Relaxed crystal structures

K8Hf4Te3F18 (P63/m), relaxed in r2SCAN:
{"group": "P6_3/m", "cell": {"a": 14.105, "c": 7.024}, "sites": [["Hf", "2b", 0, 0, 0], ["Hf", "6h", 0.5415, 0.0191, 0.25], ["Te", "6h", 0.1574, -0.0071, 0.25], ["K", "12i", 0.3747, 0.178, 0.0038], ["K", "4f", "1/3", "2/3", -0.0116], ["F", "6h", 0.6793, 0.0095, 0.25], ["F", "6h", 0.6699, 0.1846, 0.25], ["F", "6h", 0.4729, 0.1153, 0.25], ["F", "6h", 0.4881, 0.8484, 0.25], ["F", "12i", 0.5919, 0.0582, 0.9572]]}

Cs8Hf4AsF21 (P321), relaxed in r2SCAN:
{"group": "P321", "cell": {"a": 12.809, "c": 5.226}, "sites": [["Hf", "1a", 0, 0, 0], ["Hf", "3e", 0.5061, 0, 0], ["As", "1b", 0, 0, 0.5], ["Cs", "6g", 0.1672, 0.3445, 0.663], ["Cs", "2d", "1/3", "2/3", 0.2918], ["F", "3e", 0.155, 0, 0], ["F", "6g", 0.5814, 0.9239, 0.2105], ["F", "6g", 0.5797, 0.1496, 0.2171], ["F", "6g", 0.357, 0.9231, 0.2161]]}

Cs8Hf4AsF21 (P3m1), relaxed in r2SCAN:
{"group": "P3m1", "cell": {"a": 12.735, "c": 5.161}, "sites": [["Cs", "1a", 0, 0, 0], ["Cs", "1b", "1/3", "2/3", 0.3862], ["Cs", "3d", 0.4952, 0.5048, 0.9981], ["Cs", "3d", 0.8327, 0.1673, 0.3759], ["Hf", "1c", "2/3", "1/3", 0.8506], ["Hf", "3d", 0.167, 0.833, 0.6866], ["As", "1c", "2/3", "1/3", 0.356], ["F", "3d", 0.0919, 0.9081, 0.4696], ["F", "3d", 0.2432, 0.7568, 0.9031], ["F", "3d", 0.7568, 0.2432, 0.8633], ["F", "6e", 0.0179, 0.2604, 0.9064], ["F", "6e", 0.0921, 0.4119, 0.4728]]}

Cs8Hf4AsF21 (P3m1), relaxed in PBE0:
{"group": "P3m1", "cell": {"a": 12.922, "c": 5.238}, "sites": [["Cs", "1a", 0, 0, 0], ["Cs", "1b", "1/3", "2/3", 0.385], ["Cs", "3d", 0.4938, 0.5062, 0.9982], ["Cs", "3d", 0.8313, 0.1687, 0.3557], ["Hf", "1c", "2/3", "1/3", 0.8096], ["Hf", "3d", 0.167, 0.833, 0.6781], ["As", "1c", "2/3", "1/3", 0.3197], ["F", "3d", 0.0932, 0.9068, 0.4636], ["F", "3d", 0.2422, 0.7578, 0.8916], ["F", "3d", 0.7551, 0.2449, 0.8292], ["F", "6e", 0.0201, 0.2619, 0.895], ["F", "6e", 0.0936, 0.4115, 0.468]]}

Cs8Hf4SbF21 (P3m1), relaxed in r2SCAN:
{"group": "P3m1", "cell": {"a": 12.677, "c": 5.445}, "sites": [["Cs", "1a", 0, 0, 0], ["Cs", "1b", "1/3", "2/3", 0.392], ["Cs", "3d", 0.4939, 0.5061, 1.0055], ["Cs", "3d", 0.8369, 0.1631, 0.3724], ["Hf", "1c", "2/3", "1/3", 0.8287], ["Hf", "3d", 0.167, 0.833, 0.6903], ["Sb", "1c", "2/3", "1/3", 0.3329], ["F", "3d", 0.0918, 0.9082, 0.4814], ["F", "3d", 0.243, 0.757, 0.898], ["F", "3d", 0.7569, 0.2431, 0.8404], ["F", "6e", 0.0178, 0.2594, 0.901], ["F", "6e", 0.0923, 0.4115, 0.4841]]}

Rb8Hf4AsF21 (P3m1), relaxed in r2SCAN:
{"group": "P3m1", "cell": {"a": 12.128, "c": 5.086}, "sites": [["Rb", "1a", 0, 0, 0], ["Rb", "1b", "1/3", "2/3", 0.3684], ["Rb", "3d", 0.494, 0.506, -0.0037], ["Rb", "3d", 0.8332, 0.1668, 0.341], ["Hf", "1c", "2/3", "1/3", 0.7936], ["Hf", "3d", 0.1667, 0.8333, 0.6758], ["As", "1c", "2/3", "1/3", 0.2986], ["F", "3d", 0.0882, 0.9118, 0.4539], ["F", "3d", 0.2465, 0.7535, 0.8961], ["F", "3d", 0.7612, 0.2388, 0.809], ["F", "6e", 0.0122, 0.2567, 0.9039], ["F", "6e", 0.0878, 0.4146, 0.4582]]}

Cs6Hf3AsF15 (P31m), relaxed in r2SCAN:
{"group": "P31m", "cell": {"a": 11.05, "c": 5.183}, "sites": [["Hf", "1a", 0, 0, 0.85], ["As", "1a", 0, 0, 0.3552], ["Hf", "2b", "1/3", "2/3", 0.6744], ["Cs", "3c", 0.3291, 0, 0.3712], ["Cs", "3c", 0.6536, 0, 0.9899], ["F", "3c", 0.1798, 0, 0.862], ["F", "6d", 0.4829, 0.667, 0.8936], ["F", "6d", 0.1815, 0.6671, 0.4617]]}

Cs8Hf4AsF21 (Pm), relaxed in r2SCAN:
{"group": "Pm", "cell": {"a": 22.142, "b": 6.352, "c": 5.162, "beta": 90.09}, "sites": [["Hf", "1a", 0, 0, 0.85], ["As", "1a", 0.0046, 0, 0.3556], ["F", "1a", 0.0909, 0, 0.8641], ["F", "2c", 0.9516, 0.2611, 0.8624], ["Cs", "1a", 0.1689, 0, 0.3825], ["Cs", "1a", 0.8267, 0, 0.9986], ["Hf", "1b", 0.253, 0.5, 0.6847], ["F", "1b", 0.3285, 0.5, 0.8988], ["F", "2c", 0.2159, 0.2752, 0.9057], ["F", "1b", 0.1756, 0.5, 0.4766], ["F", "2c", 0.2897, 0.2732, 0.4661], ["Cs", "1b", 0.4176, 0.5, 0.3745], ["Cs", "1b", 0.0919, 0.5, 0.9961], ["Hf", "1a", 0.4992, 0, 0.6863], ["F", "1a", 0.5745, 0, 0.9031], ["F", "2c", 0.4617, 0.2272, 0.9028], ["F", "1a", 0.424, 0, 0.469], ["F", "2c", 0.5369, 0.227, 0.4694], ["Cs", "1a", 0.6636, 0, 0.3768], ["Cs", "1a", 0.3342, 0, 0.9976], ["Hf", "1b", 0.7469, 0.5, 0.6837], ["F", "1b", 0.8197, 0.5, 0.9122], ["F", "2c", 0.708, 0.2729, 0.8975], ["F", "1b", 0.6723, 0.5, 0.4617], ["F", "2c", 0.7851, 0.2701, 0.4727], ["Cs", "1b", 0.9161, 0.5, 0.3734], ["Cs", "1b", 0.582, 0.5, 0.9941]]}

Cs8Hf4AsF21 (C2/m), relaxed in r2SCAN:
{"group": "C2/m", "cell": {"a": 22.59, "b": 13.42, "c": 9.713, "beta": 93.46}, "sites": [["Hf", "4i", -0.0063, 0, 0.1884], ["As", "4g", 0, 0.1338, 0], ["F", "4i", 0.071, 0, 0.2967], ["F", "8j", 0.9452, 0.097, 0.3014], ["Hf", "4i", 0.5024, 0, 0.2586], ["F", "4i", 0.5779, 0, 0.3785], ["F", "8j", 0.4667, 0.1102, 0.3674], ["F", "4i", 0.425, 0, 0.1428], ["F", "8j", 0.5401, 0.1047, 0.1474], ["Hf", "8j", 0.2452, 0.2512, 0.2591], ["F", "8j", 0.3203, 0.2421, 0.3791], ["F", "8j", 0.2116, 0.363, 0.3672], ["F", "8j", 0.2047, 0.1435, 0.3622], ["F", "8j", 0.171, 0.2602, 0.1363], ["F", "8j", 0.2852, 0.3577, 0.152], ["F", "8j", 0.2765, 0.1395, 0.1454], ["Cs", "4i", 0.1683, 0, 0.0837], ["Cs", "4i", 0.1647, 0, 0.5904], ["Cs", "4i", 0.6652, 0, 0.1137], ["Cs", "4i", 0.67, 0, 0.6016], ["Cs", "8j", 0.9015, 0.2798, 0.1307], ["Cs", "8j", 0.9211, 0.2471, 0.622]]}
